Relaxed structures from a DFT study of these cases:
- a 2-atom Au cluster on bare GaAs(110)
- a single Au adatom on bare GaAs(110)
- a 3-atom Au cluster on bare GaAs(110)
- a 4-atom Au cluster on bare GaAs(110)
- a 5-atom Au cluster on bare GaAs(110)
- a 6-atom Au cluster on bare GaAs(110)

They can include metastable forms and reference structures, such as a clean host or a free molecule. Learned potentials proposed many of the starting structures, and made any amorphous part.

A slab (As30Au3Ga30, net moment 1 μB), relaxed in PBEsol with the first 24 atoms held:
63
Lattice="11.9803 0 0 0 11.2952 0 0 0 27" pbc="T T F"
As 1.997 1.584 2
As 5.99 1.584 2
As 9.984 1.584 2
As 1.997 7.231 2
As 5.99 7.231 2
As 9.984 7.231 2
Ga 0 0.396 2.671
Ga 3.993 0.396 2.671
Ga 7.987 0.396 2.671
Ga 0 6.044 2.671
Ga 3.993 6.044 2.671
Ga 7.987 6.044 2.671
Ga 1.997 2.787 4.159
Ga 5.99 2.787 4.159
Ga 9.984 2.787 4.159
As 0 4.21 4.238
As 3.993 4.21 4.238
As 7.987 4.21 4.238
Ga 1.997 8.434 4.159
Ga 5.99 8.434 4.159
Ga 9.984 8.434 4.159
As 0 9.858 4.238
As 3.993 9.858 4.238
As 7.987 9.858 4.238
Ga 0.02 0.018 6.23
Ga 4 0.001 6.242
Ga 7.982 0.008 6.243
As 2.011 1.445 6.241
Ga 0.018 5.651 6.224
Ga 7.956 5.653 6.227
As 9.972 7.048 6.203
As 2.013 7.071 6.226
As 5.962 7.077 6.234
As 9.987 1.447 6.252
As 5.994 1.454 6.252
Ga 3.984 5.61 6.255
Ga 10.001 2.919 8.248
As 0.071 4.218 8.231
Ga 10.014 8.451 8.211
As 7.978 9.836 8.221
As 0.014 9.855 8.167
As 3.981 9.866 8.241
As 3.968 4.188 8.277
As 7.969 4.282 8.272
Ga 1.99 8.431 8.282
Ga 5.972 8.435 8.297
Ga 1.992 2.671 8.397
Ga 5.985 2.787 8.351
Ga 3.906 0.395 9.843
Ga 7.865 0.368 9.795
Ga 0.149 6.048 9.787
Ga 4.014 6.066 9.804
Ga 7.936 6.129 9.859
Ga 11.902 11.275 10.132
As 9.92 1.53 10.265
As 10.097 7.229 10.377
As 1.869 1.467 10.545
As 5.917 1.583 10.51
As 2.048 7.314 10.507
As 5.962 7.327 10.523
Au 10.868 9.242 11.578
Au 10.55 0.518 12.388
Au 10.999 10.04 14.169

A slab (As30Au3Ga30, net moment 1 μB), relaxed in rev-vdW-DF2 with the first 24 atoms held:
63
Lattice="11.9803 0 0 0 11.2952 0 0 0 27" pbc="T T F"
As 1.997 1.584 2
As 5.99 1.584 2
As 9.984 1.584 2
As 1.997 7.231 2
As 5.99 7.231 2
As 9.984 7.231 2
Ga 0 0.396 2.671
Ga 3.993 0.396 2.671
Ga 7.987 0.396 2.671
Ga 0 6.044 2.671
Ga 3.993 6.044 2.671
Ga 7.987 6.044 2.671
Ga 1.997 2.787 4.159
Ga 5.99 2.787 4.159
Ga 9.984 2.787 4.159
As 0 4.21 4.238
As 3.993 4.21 4.238
As 7.987 4.21 4.238
Ga 1.997 8.434 4.159
Ga 5.99 8.434 4.159
Ga 9.984 8.434 4.159
As 0 9.858 4.238
As 3.993 9.858 4.238
As 7.987 9.858 4.238
As 9.972 7.056 6.245
Ga 0.021 0.001 6.272
As 9.988 1.449 6.287
As 2.011 1.451 6.283
As 5.992 1.458 6.292
Ga 0.019 5.643 6.26
Ga 3.985 5.598 6.295
Ga 7.955 5.642 6.266
As 2.015 7.081 6.269
As 5.961 7.086 6.278
Ga 3.999 11.282 6.282
Ga 7.98 11.29 6.283
Ga 10.003 2.911 8.318
As 0.079 4.224 8.302
As 7.963 4.283 8.342
Ga 10.014 8.438 8.296
As 7.978 9.848 8.302
As 0.01 9.87 8.259
As 3.979 9.874 8.32
Ga 5.983 2.765 8.439
As 3.967 4.192 8.35
Ga 1.985 8.419 8.373
Ga 5.973 8.422 8.386
Ga 1.994 2.65 8.484
Ga 7.871 0.356 9.946
Ga 0.155 6.021 9.935
Ga 3.903 0.372 9.997
Ga 4.015 6.045 9.951
Ga 7.925 6.09 10.019
Ga 11.887 11.275 10.274
As 9.914 1.578 10.416
As 10.093 7.229 10.502
As 2.049 7.326 10.648
As 1.863 1.488 10.688
As 5.916 1.598 10.655
As 5.96 7.346 10.664
Au 10.849 9.254 11.75
Au 10.554 0.57 12.579
Au 11.069 10.077 14.373

A slab (As30Au4Ga30), relaxed in r2SCAN+rVV10 with the first 24 atoms held:
64
Lattice="11.9803 0 0 0 11.2952 0 0 0 27" pbc="T T F"
As 1.997 1.584 2
As 5.99 1.584 2
As 9.984 1.584 2
As 1.997 7.231 2
As 5.99 7.231 2
As 9.984 7.231 2
Ga 0 0.396 2.671
Ga 3.993 0.396 2.671
Ga 7.987 0.396 2.671
Ga 0 6.044 2.671
Ga 3.993 6.044 2.671
Ga 7.987 6.044 2.671
Ga 1.997 2.787 4.159
Ga 5.99 2.787 4.159
Ga 9.984 2.787 4.159
As 0 4.21 4.238
As 3.993 4.21 4.238
As 7.987 4.21 4.238
Ga 1.997 8.434 4.159
Ga 5.99 8.434 4.159
Ga 9.984 8.434 4.159
As 0 9.858 4.238
As 3.993 9.858 4.238
As 7.987 9.858 4.238
As 2.011 1.417 6.215
As 6.009 1.413 6.232
As 9.975 1.415 6.224
Ga 4.006 5.65 6.22
Ga 7.967 5.65 6.237
Ga 11.965 5.666 6.207
As 2 7.069 6.213
As 9.965 7.082 6.221
Ga 0.011 11.294 6.237
Ga 7.989 11.269 6.243
As 5.983 7.103 6.25
Ga 4.006 11.267 6.279
As 4.023 4.124 8.148
As 11.929 4.156 8.138
Ga 2.014 8.461 8.245
Ga 10.02 8.498 8.234
As 0.028 9.909 8.24
Ga 6.021 2.722 8.328
Ga 9.939 2.731 8.309
Ga 1.96 2.76 8.277
As 7.992 4.243 8.251
Ga 5.957 8.483 8.316
As 3.976 9.923 8.334
As 7.983 9.873 8.275
Ga 4.231 5.871 9.739
Ga 11.908 5.892 9.752
Ga 7.956 6.081 9.838
Ga 7.951 0.42 9.865
Ga 11.889 0.23 10.094
Ga 3.918 0.31 10.169
As 2.077 6.856 10.18
As 1.93 1.698 10.445
As 10.058 7.259 10.421
As 5.974 1.613 10.521
As 9.932 1.623 10.481
As 5.993 7.281 10.526
Au 11.254 9.235 11.48
Au 2.09 8.657 11.699
Au 1.121 11.036 12.24
Au 3.833 10.567 12.437

A slab (As30Au4Ga30), relaxed in r2SCAN+rVV10 with the first 24 atoms held:
64
Lattice="11.9803 0 0 0 11.2952 0 0 0 27" pbc="T T F"
As 1.997 1.584 2
As 5.99 1.584 2
As 9.984 1.584 2
As 1.997 7.231 2
As 5.99 7.231 2
As 9.984 7.231 2
Ga 0 0.396 2.671
Ga 3.993 0.396 2.671
Ga 7.987 0.396 2.671
Ga 0 6.044 2.671
Ga 3.993 6.044 2.671
Ga 7.987 6.044 2.671
Ga 1.997 2.787 4.159
Ga 5.99 2.787 4.159
Ga 9.984 2.787 4.159
As 0 4.21 4.238
As 3.993 4.21 4.238
As 7.987 4.21 4.238
Ga 1.997 8.434 4.159
Ga 5.99 8.434 4.159
Ga 9.984 8.434 4.159
As 0 9.858 4.238
As 3.993 9.858 4.238
As 7.987 9.858 4.238
As 2 1.434 6.235
As 5.985 1.417 6.219
As 9.982 1.408 6.213
Ga 3.987 5.641 6.241
Ga 0.004 5.653 6.228
Ga 7.995 5.656 6.238
As 2.004 7.089 6.241
As 5.98 7.077 6.234
As 9.994 7.085 6.228
Ga 0.012 11.288 6.231
Ga 3.983 11.287 6.241
Ga 7.984 11.282 6.226
Ga 6.003 2.849 8.212
Ga 10.01 2.826 8.218
Ga 1.954 2.861 8.249
As 8.003 4.246 8.233
As 11.957 4.293 8.227
As 0.027 9.833 8.215
As 7.998 9.776 8.173
As 3.986 4.235 8.264
Ga 5.968 8.399 8.33
Ga 10.022 8.37 8.344
As 3.982 9.868 8.26
Ga 1.991 8.356 8.38
Ga 8.003 0.272 9.729
Ga 0.082 0.343 9.786
Ga 3.951 0.377 9.877
Ga 3.951 6.059 9.881
Ga 7.975 5.942 9.999
As 6.056 1.533 10.344
As 9.998 1.471 10.345
Ga 11.913 5.705 10.288
As 1.98 1.65 10.479
As 1.937 7.185 10.53
As 5.962 7.241 10.488
As 9.998 7.235 10.492
Au 0.675 3.655 11.469
Au 7.223 3.295 11.567
Au 9.996 3.637 11.608
Au 8.35 5.512 12.456

A slab (As30Au4Ga30), relaxed in r2SCAN+rVV10 with the first 24 atoms held:
64
Lattice="11.9803 0 0 0 11.2952 0 0 0 27" pbc="T T F"
As 1.997 1.584 2
As 5.99 1.584 2
As 9.984 1.584 2
As 1.997 7.231 2
As 5.99 7.231 2
As 9.984 7.231 2
Ga 0 0.396 2.671
Ga 3.993 0.396 2.671
Ga 7.987 0.396 2.671
Ga 0 6.044 2.671
Ga 3.993 6.044 2.671
Ga 7.987 6.044 2.671
Ga 1.997 2.787 4.159
Ga 5.99 2.787 4.159
Ga 9.984 2.787 4.159
As 0 4.21 4.238
As 3.993 4.21 4.238
As 7.987 4.21 4.238
Ga 1.997 8.434 4.159
Ga 5.99 8.434 4.159
Ga 9.984 8.434 4.159
As 0 9.858 4.238
As 3.993 9.858 4.238
As 7.987 9.858 4.238
As 2.016 1.413 6.232
As 5.981 1.415 6.224
As 9.998 1.417 6.215
Ga 0.013 5.65 6.22
Ga 3.973 5.65 6.238
Ga 7.971 5.666 6.207
As 5.971 7.082 6.221
As 9.987 7.069 6.213
Ga 3.997 11.268 6.244
Ga 7.998 11.294 6.237
As 1.99 7.103 6.251
Ga 0.013 11.268 6.278
As 0.033 4.124 8.148
As 7.936 4.156 8.138
Ga 6.026 8.498 8.235
Ga 10.001 8.461 8.245
As 8.015 9.909 8.24
Ga 2.029 2.72 8.328
Ga 5.945 2.731 8.309
Ga 9.95 2.764 8.275
As 3.999 4.244 8.252
Ga 1.963 8.483 8.317
As 3.99 9.873 8.275
As 11.962 9.924 8.333
Ga 0.237 5.87 9.739
Ga 7.912 5.891 9.752
Ga 3.964 6.083 9.839
Ga 3.957 0.421 9.866
Ga 7.897 0.234 10.093
Ga 11.904 0.31 10.167
As 10.064 6.853 10.178
As 9.917 1.702 10.445
As 6.067 7.262 10.424
As 1.981 1.614 10.522
As 5.938 1.623 10.483
As 1.999 7.282 10.526
Au 7.274 9.24 11.479
Au 10.078 8.65 11.704
Au 9.133 11.04 12.228
Au 11.842 10.551 12.424

A slab (As30Au4Ga30), relaxed in r2SCAN+rVV10 with the first 24 atoms held:
64
Lattice="11.9803 0 0 0 11.2952 0 0 0 27" pbc="T T F"
As 1.997 1.584 2
As 5.99 1.584 2
As 9.984 1.584 2
As 1.997 7.231 2
As 5.99 7.231 2
As 9.984 7.231 2
Ga 0 0.396 2.671
Ga 3.993 0.396 2.671
Ga 7.987 0.396 2.671
Ga 0 6.044 2.671
Ga 3.993 6.044 2.671
Ga 7.987 6.044 2.671
Ga 1.997 2.787 4.159
Ga 5.99 2.787 4.159
Ga 9.984 2.787 4.159
As 0 4.21 4.238
As 3.993 4.21 4.238
As 7.987 4.21 4.238
Ga 1.997 8.434 4.159
Ga 5.99 8.434 4.159
Ga 9.984 8.434 4.159
As 0 9.858 4.238
As 3.993 9.858 4.238
As 7.987 9.858 4.238
Ga 3.996 0.008 6.219
Ga 7.992 0.003 6.233
As 1.986 1.411 6.201
As 5.994 1.436 6.239
As 9.993 1.428 6.225
Ga 0.009 5.636 6.247
Ga 8 5.641 6.235
As 2.001 7.078 6.229
As 6 7.071 6.22
As 9.994 7.081 6.241
Ga 11.972 11.282 6.228
Ga 3.997 5.64 6.255
Ga 2.026 2.796 8.224
As 7.998 4.177 8.213
Ga 5.989 8.495 8.231
As 3.971 9.845 8.194
As 0.011 9.857 8.229
As 8 9.88 8.24
Ga 5.954 2.801 8.308
Ga 10.006 2.787 8.287
As 0.018 4.216 8.258
As 3.984 4.244 8.252
Ga 1.993 8.38 8.33
Ga 9.986 8.429 8.321
Ga 4.089 0.334 9.783
Ga 7.97 0.418 9.809
Ga 11.863 0.373 9.811
Ga 8.069 5.986 9.797
Ga 0.017 6.062 9.842
As 5.916 6.99 10.156
As 2.016 1.447 10.33
Ga 3.779 5.626 10.296
As 5.985 1.614 10.497
As 9.952 1.632 10.492
As 9.984 7.238 10.494
As 1.975 7.276 10.49
Au 2.875 3.455 11.464
Au 5.809 7.464 12.483
Au 4.112 5.311 12.769
Au 5.033 6.709 14.829

A slab (As30Au4Ga30), relaxed in PBEsol with the first 24 atoms held:
64
Lattice="11.9803 0 0 0 11.2952 0 0 0 27" pbc="T T F"
As 1.997 1.584 2
As 5.99 1.584 2
As 9.984 1.584 2
As 1.997 7.231 2
As 5.99 7.231 2
As 9.984 7.231 2
Ga 0 0.396 2.671
Ga 3.993 0.396 2.671
Ga 7.987 0.396 2.671
Ga 0 6.044 2.671
Ga 3.993 6.044 2.671
Ga 7.987 6.044 2.671
Ga 1.997 2.787 4.159
Ga 5.99 2.787 4.159
Ga 9.984 2.787 4.159
As 0 4.21 4.238
As 3.993 4.21 4.238
As 7.987 4.21 4.238
Ga 1.997 8.434 4.159
Ga 5.99 8.434 4.159
Ga 9.984 8.434 4.159
As 0 9.858 4.238
As 3.993 9.858 4.238
As 7.987 9.858 4.238
Ga 0.01 0.001 6.24
As 2.012 1.421 6.22
As 6.012 1.422 6.239
As 9.975 1.421 6.229
Ga 4.004 5.651 6.224
Ga 7.964 5.652 6.24
Ga 11.964 5.671 6.209
As 1.999 7.076 6.219
As 9.961 7.086 6.225
Ga 7.99 11.272 6.244
As 5.981 7.107 6.254
Ga 4.01 11.271 6.28
As 11.925 4.155 8.142
As 4.024 4.114 8.152
Ga 10.018 8.494 8.247
As 0.027 9.91 8.248
Ga 9.933 2.728 8.324
Ga 1.955 2.753 8.291
As 7.992 4.251 8.264
Ga 2.014 8.456 8.264
Ga 5.954 8.482 8.322
As 3.974 9.928 8.339
As 7.981 9.873 8.273
Ga 6.028 2.715 8.35
Ga 4.252 5.883 9.725
Ga 11.903 5.912 9.746
Ga 7.957 6.114 9.836
Ga 7.947 0.426 9.857
Ga 11.875 0.247 10.086
Ga 3.917 0.321 10.162
As 2.09 6.856 10.199
As 9.92 1.635 10.508
As 1.929 1.711 10.483
As 5.991 7.311 10.546
As 10.069 7.288 10.45
As 5.976 1.616 10.555
Au 11.317 9.235 11.444
Au 2.113 8.674 11.7
Au 1.165 11.062 12.2
Au 3.835 10.588 12.437

A slab (As30Au4Ga30), relaxed in rev-vdW-DF2 with the first 24 atoms held:
64
Lattice="11.9803 0 0 0 11.2952 0 0 0 27" pbc="T T F"
As 1.997 1.584 2
As 5.99 1.584 2
As 9.984 1.584 2
As 1.997 7.231 2
As 5.99 7.231 2
As 9.984 7.231 2
Ga 0 0.396 2.671
Ga 3.993 0.396 2.671
Ga 7.987 0.396 2.671
Ga 0 6.044 2.671
Ga 3.993 6.044 2.671
Ga 7.987 6.044 2.671
Ga 1.997 2.787 4.159
Ga 5.99 2.787 4.159
Ga 9.984 2.787 4.159
As 0 4.21 4.238
As 3.993 4.21 4.238
As 7.987 4.21 4.238
Ga 1.997 8.434 4.159
Ga 5.99 8.434 4.159
Ga 9.984 8.434 4.159
As 0 9.858 4.238
As 3.993 9.858 4.238
As 7.987 9.858 4.238
Ga 11.965 5.664 6.245
As 2.01 1.421 6.256
As 6.008 1.418 6.273
As 9.974 1.42 6.267
Ga 4.009 5.647 6.258
Ga 7.966 5.649 6.276
As 2.001 7.087 6.26
As 5.983 7.122 6.297
As 9.965 7.1 6.266
Ga 0.009 11.275 6.289
Ga 4.006 11.251 6.327
Ga 7.988 11.254 6.286
As 4.025 4.12 8.211
As 11.929 4.155 8.201
As 7.99 4.245 8.317
Ga 2.013 8.441 8.349
Ga 10.02 8.48 8.338
As 0.03 9.92 8.347
Ga 1.961 2.733 8.368
Ga 6.026 2.698 8.416
Ga 9.937 2.709 8.399
Ga 5.951 8.47 8.419
As 3.971 9.939 8.435
As 7.981 9.882 8.36
Ga 4.244 5.843 9.868
Ga 11.884 5.864 9.884
Ga 7.956 0.418 10.008
Ga 7.931 6.063 9.97
Ga 11.897 0.248 10.238
Ga 3.919 0.329 10.313
As 2.074 6.843 10.323
As 1.933 1.75 10.608
As 9.936 1.667 10.635
As 10.043 7.267 10.571
As 5.981 1.657 10.674
As 5.979 7.306 10.689
Au 11.248 9.244 11.649
Au 2.116 8.654 11.868
Au 1.123 11.051 12.436
Au 3.863 10.585 12.621

A slab (As30Au4Ga30), relaxed in PBEsol with the first 24 atoms held:
64
Lattice="11.9803 0 0 0 11.2952 0 0 0 27" pbc="T T F"
As 1.997 1.584 2
As 5.99 1.584 2
As 9.984 1.584 2
As 1.997 7.231 2
As 5.99 7.231 2
As 9.984 7.231 2
Ga 0 0.396 2.671
Ga 3.993 0.396 2.671
Ga 7.987 0.396 2.671
Ga 0 6.044 2.671
Ga 3.993 6.044 2.671
Ga 7.987 6.044 2.671
Ga 1.997 2.787 4.159
Ga 5.99 2.787 4.159
Ga 9.984 2.787 4.159
As 0 4.21 4.238
As 3.993 4.21 4.238
As 7.987 4.21 4.238
Ga 1.997 8.434 4.159
Ga 5.99 8.434 4.159
Ga 9.984 8.434 4.159
As 0 9.858 4.238
As 3.993 9.858 4.238
As 7.987 9.858 4.238
Ga 3.99 0.01 6.221
Ga 7.984 0.006 6.235
As 1.977 1.413 6.203
As 5.987 1.441 6.243
As 9.985 1.433 6.23
Ga 0.004 5.638 6.249
Ga 7.997 5.647 6.237
As 1.996 7.082 6.234
As 5.997 7.077 6.229
As 9.991 7.088 6.245
Ga 11.964 11.285 6.23
Ga 3.995 5.643 6.258
Ga 2.023 2.785 8.238
As 7.993 4.177 8.214
Ga 5.993 8.496 8.25
As 3.965 9.839 8.195
As 0.016 9.866 8.238
As 8.005 9.884 8.248
Ga 5.949 2.798 8.319
Ga 10.003 2.785 8.295
As 0.017 4.214 8.259
As 3.977 4.243 8.26
Ga 1.987 8.37 8.346
Ga 9.991 8.432 8.331
Ga 4.098 0.344 9.771
Ga 7.968 0.439 9.804
Ga 11.856 0.398 9.813
Ga 8.08 5.999 9.789
Ga 0.02 6.068 9.835
As 5.911 6.981 10.175
Ga 3.768 5.626 10.302
As 2.025 1.451 10.353
As 5.979 1.634 10.518
As 9.945 1.658 10.513
As 1.972 7.282 10.522
As 9.992 7.251 10.508
Au 2.891 3.451 11.46
Au 5.777 7.449 12.496
Au 4.07 5.329 12.781
Au 4.947 6.74 14.834

A slab (As30Au4Ga30), relaxed in rev-vdW-DF2 with the first 24 atoms held:
64
Lattice="11.9803 0 0 0 11.2952 0 0 0 27" pbc="T T F"
As 1.997 1.584 2
As 5.99 1.584 2
As 9.984 1.584 2
As 1.997 7.231 2
As 5.99 7.231 2
As 9.984 7.231 2
Ga 0 0.396 2.671
Ga 3.993 0.396 2.671
Ga 7.987 0.396 2.671
Ga 0 6.044 2.671
Ga 3.993 6.044 2.671
Ga 7.987 6.044 2.671
Ga 1.997 2.787 4.159
Ga 5.99 2.787 4.159
Ga 9.984 2.787 4.159
As 0 4.21 4.238
As 3.993 4.21 4.238
As 7.987 4.21 4.238
Ga 1.997 8.434 4.159
Ga 5.99 8.434 4.159
Ga 9.984 8.434 4.159
As 0 9.858 4.238
As 3.993 9.858 4.238
As 7.987 9.858 4.238
As 1.979 1.423 6.244
Ga 3.992 0.003 6.257
As 9.988 1.443 6.272
As 5.989 1.452 6.286
Ga 0.006 5.624 6.29
Ga 3.994 5.623 6.305
Ga 7.998 5.631 6.277
As 1.998 7.086 6.273
As 5.996 7.077 6.262
As 9.991 7.09 6.285
Ga 7.987 11.292 6.273
Ga 11.965 11.275 6.267
Ga 2.026 2.771 8.324
As 0.019 4.224 8.34
As 7.994 4.181 8.291
Ga 5.992 8.483 8.316
As 3.966 9.848 8.263
As 0.012 9.863 8.303
As 8.007 9.888 8.315
Ga 5.948 2.781 8.411
Ga 10.007 2.77 8.384
As 3.978 4.253 8.355
Ga 1.991 8.357 8.425
Ga 9.988 8.408 8.416
Ga 4.102 0.314 9.92
Ga 7.972 0.411 9.949
Ga 8.079 5.973 9.938
Ga 11.851 0.36 9.952
Ga 0.022 6.058 9.985
As 5.909 6.998 10.292
Ga 3.768 5.631 10.444
As 2.021 1.451 10.481
As 1.976 7.318 10.65
As 5.986 1.637 10.66
As 9.95 1.666 10.651
As 9.986 7.268 10.653
Au 2.894 3.454 11.649
Au 5.8 7.566 12.621
Au 4.122 5.354 12.952
Au 5.013 6.831 15.005

A slab (As30Au5Ga30, net moment 1 μB), relaxed in r2SCAN+rVV10 with the first 24 atoms held:
65
Lattice="11.9803 0 0 0 11.2952 0 0 0 27" pbc="T T F"
As 1.997 1.584 2
As 5.99 1.584 2
As 9.984 1.584 2
As 1.997 7.231 2
As 5.99 7.231 2
As 9.984 7.231 2
Ga 0 0.396 2.671
Ga 3.993 0.396 2.671
Ga 7.987 0.396 2.671
Ga 0 6.044 2.671
Ga 3.993 6.044 2.671
Ga 7.987 6.044 2.671
Ga 1.997 2.787 4.159
Ga 5.99 2.787 4.159
Ga 9.984 2.787 4.159
As 0 4.21 4.238
As 3.993 4.21 4.238
As 7.987 4.21 4.238
Ga 1.997 8.434 4.159
Ga 5.99 8.434 4.159
Ga 9.984 8.434 4.159
As 0 9.858 4.238
As 3.993 9.858 4.238
As 7.987 9.858 4.238
Ga 3.981 -0.001 6.221
Ga 8.001 -0.001 6.221
As 1.987 1.423 6.216
As 5.991 1.412 6.212
As 9.995 1.423 6.217
Ga 0.001 5.636 6.237
Ga 3.994 5.643 6.25
As 1.989 7.074 6.234
As 5.991 7.073 6.218
As 9.993 7.073 6.234
Ga 7.988 5.642 6.25
Ga 0.001 11.274 6.266
Ga 2.005 2.819 8.232
Ga 5.992 2.819 8.224
Ga 9.975 2.819 8.233
As 3.956 9.796 8.169
As 8.022 9.794 8.167
As 0 4.225 8.256
As 4 4.245 8.259
As 7.981 4.247 8.263
Ga 1.928 8.398 8.324
Ga 5.989 8.416 8.28
Ga 10.052 8.397 8.324
As 0.001 9.932 8.311
Ga 3.892 0.265 9.762
Ga 8.093 0.26 9.76
Ga 11.978 6.043 9.866
Ga 3.985 5.914 10.063
Ga 7.988 5.92 10.066
As 5.994 1.322 10.245
As 10.003 1.545 10.362
As 1.984 1.555 10.365
As 5.986 7.298 10.433
As 1.983 7.242 10.497
As 9.994 7.244 10.499
Ga 0.006 11.26 10.454
Au 3.182 3.307 11.561
Au 8.807 3.287 11.567
Au 5.993 3.223 11.708
Au 4.572 5.361 12.485
Au 7.439 5.351 12.493

A slab (As30Au5Ga30, net moment 1 μB), relaxed in r2SCAN+rVV10 with the first 24 atoms held:
65
Lattice="11.9803 0 0 0 11.2952 0 0 0 27" pbc="T T F"
As 1.997 1.584 2
As 5.99 1.584 2
As 9.984 1.584 2
As 1.997 7.231 2
As 5.99 7.231 2
As 9.984 7.231 2
Ga 0 0.396 2.671
Ga 3.993 0.396 2.671
Ga 7.987 0.396 2.671
Ga 0 6.044 2.671
Ga 3.993 6.044 2.671
Ga 7.987 6.044 2.671
Ga 1.997 2.787 4.159
Ga 5.99 2.787 4.159
Ga 9.984 2.787 4.159
As 0 4.21 4.238
As 3.993 4.21 4.238
As 7.987 4.21 4.238
Ga 1.997 8.434 4.159
Ga 5.99 8.434 4.159
Ga 9.984 8.434 4.159
As 0 9.858 4.238
As 3.993 9.858 4.238
As 7.987 9.858 4.238
As 1.996 1.415 6.212
As 5.992 1.424 6.221
As 9.98 1.424 6.221
Ga 0.002 5.646 6.249
Ga 3.99 5.646 6.248
Ga 7.986 5.634 6.248
As 1.996 7.075 6.217
As 5.999 7.076 6.235
As 9.973 7.077 6.236
Ga 3.997 11.287 6.227
Ga 7.986 11.292 6.234
Ga 11.975 11.287 6.227
Ga 1.997 2.848 8.206
Ga 5.954 2.856 8.22
Ga 10.019 2.855 8.221
As 3.996 9.78 8.176
As 11.979 9.781 8.177
As 7.986 4.234 8.279
As 0.017 4.283 8.271
As 3.976 4.283 8.271
Ga 1.997 8.325 8.344
Ga 6.008 8.378 8.344
Ga 9.966 8.379 8.344
As 7.986 9.883 8.251
Ga 4.069 0.25 9.761
Ga 11.905 0.249 9.761
Ga 7.987 0.404 9.858
Ga 7.988 6.069 9.894
As 1.997 1.364 10.243
Ga 4.029 5.815 10.248
Ga 11.948 5.816 10.245
As 5.941 1.593 10.412
As 10.033 1.592 10.412
As 1.999 7.21 10.49
As 5.999 7.262 10.513
As 9.978 7.262 10.512
Au 4.9 3.614 11.456
Au 11.073 3.609 11.458
Au 1.997 3.225 11.734
Au 0.649 5.337 12.73
Au 3.34 5.336 12.736

A slab (As30Au5Ga30, net moment 1 μB), relaxed in r2SCAN+rVV10 with the first 24 atoms held:
65
Lattice="11.9803 0 0 0 11.2952 0 0 0 27" pbc="T T F"
As 1.997 1.584 2
As 5.99 1.584 2
As 9.984 1.584 2
As 1.997 7.231 2
As 5.99 7.231 2
As 9.984 7.231 2
Ga 0 0.396 2.671
Ga 3.993 0.396 2.671
Ga 7.987 0.396 2.671
Ga 0 6.044 2.671
Ga 3.993 6.044 2.671
Ga 7.987 6.044 2.671
Ga 1.997 2.787 4.159
Ga 5.99 2.787 4.159
Ga 9.984 2.787 4.159
As 0 4.21 4.238
As 3.993 4.21 4.238
As 7.987 4.21 4.238
Ga 1.997 8.434 4.159
Ga 5.99 8.434 4.159
Ga 9.984 8.434 4.159
As 0 9.858 4.238
As 3.993 9.858 4.238
As 7.987 9.858 4.238
As 1.998 1.424 6.233
As 5.993 1.433 6.239
As 9.984 1.435 6.243
Ga 7.984 5.623 6.245
Ga 4.007 5.655 6.223
Ga 11.961 5.659 6.218
As 1.995 7.055 6.197
As 6.013 7.079 6.236
As 9.953 7.079 6.234
Ga 4 11.286 6.235
Ga 11.976 11.287 6.233
Ga 7.989 11.289 6.253
Ga 1.991 2.896 8.218
Ga 5.94 2.872 8.247
As 0.013 4.33 8.235
As 3.977 4.324 8.245
As 4.018 9.745 8.169
As 11.96 9.738 8.162
Ga 10.034 2.867 8.257
As 7.989 4.234 8.284
Ga 1.999 8.29 8.307
Ga 6.041 8.381 8.346
Ga 9.941 8.371 8.35
As 7.991 9.922 8.3
Ga 4.103 0.234 9.733
Ga 11.825 0.209 9.734
Ga 7.977 0.501 9.905
Ga 8.01 6.066 9.897
As 1.968 1.255 10.124
Ga 11.945 5.837 10.212
Ga 4.072 5.854 10.21
As 5.877 1.688 10.472
As 10.078 1.672 10.485
As 6.033 7.27 10.53
As 9.996 7.258 10.536
As 2.06 7.384 10.572
Au 11.554 3.619 11.47
Au 4.568 3.713 11.534
Au 1.937 5.042 11.637
Au 2.101 2.405 12.204
Au 3.13 4.087 13.915

A slab (As30Au5Ga30, net moment 1 μB), relaxed in r2SCAN+rVV10 with the first 24 atoms held:
65
Lattice="11.9803 0 0 0 11.2952 0 0 0 27" pbc="T T F"
As 1.997 1.584 2
As 5.99 1.584 2
As 9.984 1.584 2
As 1.997 7.231 2
As 5.99 7.231 2
As 9.984 7.231 2
Ga 0 0.396 2.671
Ga 3.993 0.396 2.671
Ga 7.987 0.396 2.671
Ga 0 6.044 2.671
Ga 3.993 6.044 2.671
Ga 7.987 6.044 2.671
Ga 1.997 2.787 4.159
Ga 5.99 2.787 4.159
Ga 9.984 2.787 4.159
As 0 4.21 4.238
As 3.993 4.21 4.238
As 7.987 4.21 4.238
Ga 1.997 8.434 4.159
Ga 5.99 8.434 4.159
Ga 9.984 8.434 4.159
As 0 9.858 4.238
As 3.993 9.858 4.238
As 7.987 9.858 4.238
Ga 3.958 0.015 6.231
Ga 7.989 0.032 6.209
As 1.965 1.442 6.236
As 5.97 1.421 6.211
As 9.994 1.437 6.233
As 10.005 7.041 6.187
As 5.995 7.058 6.202
Ga 11.971 11.277 6.246
Ga 0.023 5.624 6.252
Ga 4.001 5.62 6.255
Ga 8.003 5.628 6.254
As 2.015 7.08 6.256
Ga 6.003 8.55 8.143
As 4.015 4.14 8.243
As 8.012 4.191 8.236
Ga 9.931 8.427 8.191
As 8.005 9.908 8.166
Ga 6.072 2.71 8.307
Ga 9.966 2.721 8.35
Ga 1.977 2.785 8.316
As 11.948 4.222 8.279
Ga 1.994 8.468 8.316
As 3.988 9.929 8.257
As 11.955 9.856 8.255
Ga 0.025 0.396 9.845
Ga 3.775 5.969 9.784
Ga 4.002 0.436 9.902
Ga 11.948 6.079 9.856
As 5.878 7.089 10.065
Ga 7.838 5.589 10.249
Ga 8.265 11.194 10.234
As 9.811 7.153 10.282
As 6.208 1.357 10.402
As 2.007 1.625 10.508
As 10.031 1.58 10.533
As 1.932 7.287 10.521
Au 6.941 3.461 11.499
Au 8.939 9.174 11.599
Au 6.439 8.116 12.14
Au 7.738 5.627 12.741
Au 8.248 7.915 14.039
